Relaxed surfaces of Sr2TaZnO6 (R-3)

Miller indices refer to the conventional cell with roughly a = 5.6 Å, c = 13.7 Å. A slab's termination, or an adsorbate's site, needn't be the most stable one. Unless it was free, the lattice is the bulk crystal's, which may come from another functional.

A (10-14) slab (24 O, 8 Sr, 4 Ta and 4 Zn atoms, net moment 2 μB), relaxed in r2SCAN+D3(BJ) with the first 16 atoms held:
40
Lattice="5.6256 0 0 0 7.9257 0 0 0 26.5992" pbc="T T F"
O 0.24 1.893 12.028
Sr 2.813 1.916 12.016
Zn 0 3.902 12.023
Sr 2.813 5.889 12.03
O 5.386 5.912 12.018
Ta 0 7.865 12.023
O 4.122 0.098 13.283
O 1.549 4.054 13.317
O 1.264 7.684 13.52
O 4.317 3.713 13.554
Sr 0 1.896 14.821
O 2.573 1.919 14.809
Ta 2.813 3.872 14.814
Sr 0 5.849 14.807
O 3.052 5.826 14.819
Zn 2.813 7.835 14.814
O 4.211 7.901 7.157
O 5.433 7.908 7.365
O 4.582 3.891 8.164
O 2.587 1.969 8.93
O 2.739 5.862 8.944
Ta 3.006 3.901 9.172
Sr 0.071 5.868 9.346
Zn 2.847 7.878 9.318
Sr 0.1 2.025 9.372
O 1.255 3.987 10.214
O 4.446 0.074 10.396
O 1.499 7.731 10.708
O 3.937 3.807 10.767
O 1.246 4.118 16.036
O 4.555 0.079 16.205
O 4.03 3.629 16.524
O 1.603 7.713 17.448
Zn 5.601 3.875 17.613
Sr 2.794 1.888 17.793
Sr 2.594 5.411 17.785
Ta 5.393 7.611 17.816
O 5.016 5.825 18.149
O 1.428 3.555 18.693
O 4.676 0.873 18.971

A (01-12) slab (36 O, 12 Sr, 6 Ta and 6 Zn atoms, net moment 2 μB), relaxed in r2SCAN+D3(BJ) with the first 28 atoms held:
60
Lattice="5.6256 0 0 0 11.1658 0 0 0 27.2805" pbc="T T F"
O 1.309 1.491 11.655
O 1.549 4.248 11.663
O 1.309 7.074 11.655
O 1.549 9.831 11.663
Ta 2.813 2.749 11.828
Zn 0 5.54 11.828
Ta 2.813 8.332 11.828
Zn 0 11.123 11.828
O 4.077 1.249 11.993
O 4.317 4.007 12
O 4.077 6.832 11.993
O 4.317 9.589 12
Sr 0 2.72 13.804
O 2.573 2.733 13.781
O 0.24 5.513 13.837
Sr 2.813 5.525 13.814
Sr 0 8.303 13.804
O 2.573 8.316 13.781
O 0.24 11.096 13.837
Sr 2.813 11.108 13.814
O 4.361 1.414 15.625
O 4.122 4.239 15.618
O 4.361 6.997 15.625
O 4.122 9.822 15.618
Zn 2.813 2.706 15.79
Ta 0 5.497 15.79
Zn 2.813 8.289 15.79
Ta 0 11.08 15.79
O 4.672 0.337 6.719
O 4.672 5.92 6.719
O 0.721 3.467 7.75
Ta 0.319 5.325 7.777
O 0.721 9.05 7.75
Ta 0.319 10.908 7.777
O 1.939 0.692 7.857
O 1.939 6.275 7.857
Zn 2.325 2.504 8.021
Zn 2.325 8.087 8.021
O 5.328 5.514 9.549
O 5.328 11.097 9.549
O 3.099 2.808 9.735
O 3.099 8.391 9.735
Sr 5.564 2.789 10.112
Sr 2.913 5.557 10.085
Sr 5.564 8.371 10.112
Sr 2.913 11.14 10.085
O 1.499 1.214 16.069
O 1.304 4.029 16.094
O 1.499 6.797 16.069
O 1.304 9.612 16.094
Sr 5.605 2.609 17.587
Sr 2.85 5.451 17.592
Sr 5.605 8.192 17.587
Sr 2.85 11.034 17.592
O 5.307 5.554 17.77
O 5.307 11.137 17.77
O 3.109 2.893 18.302
O 3.109 8.476 18.302
O 2.205 2.092 18.881
O 2.205 7.675 18.881
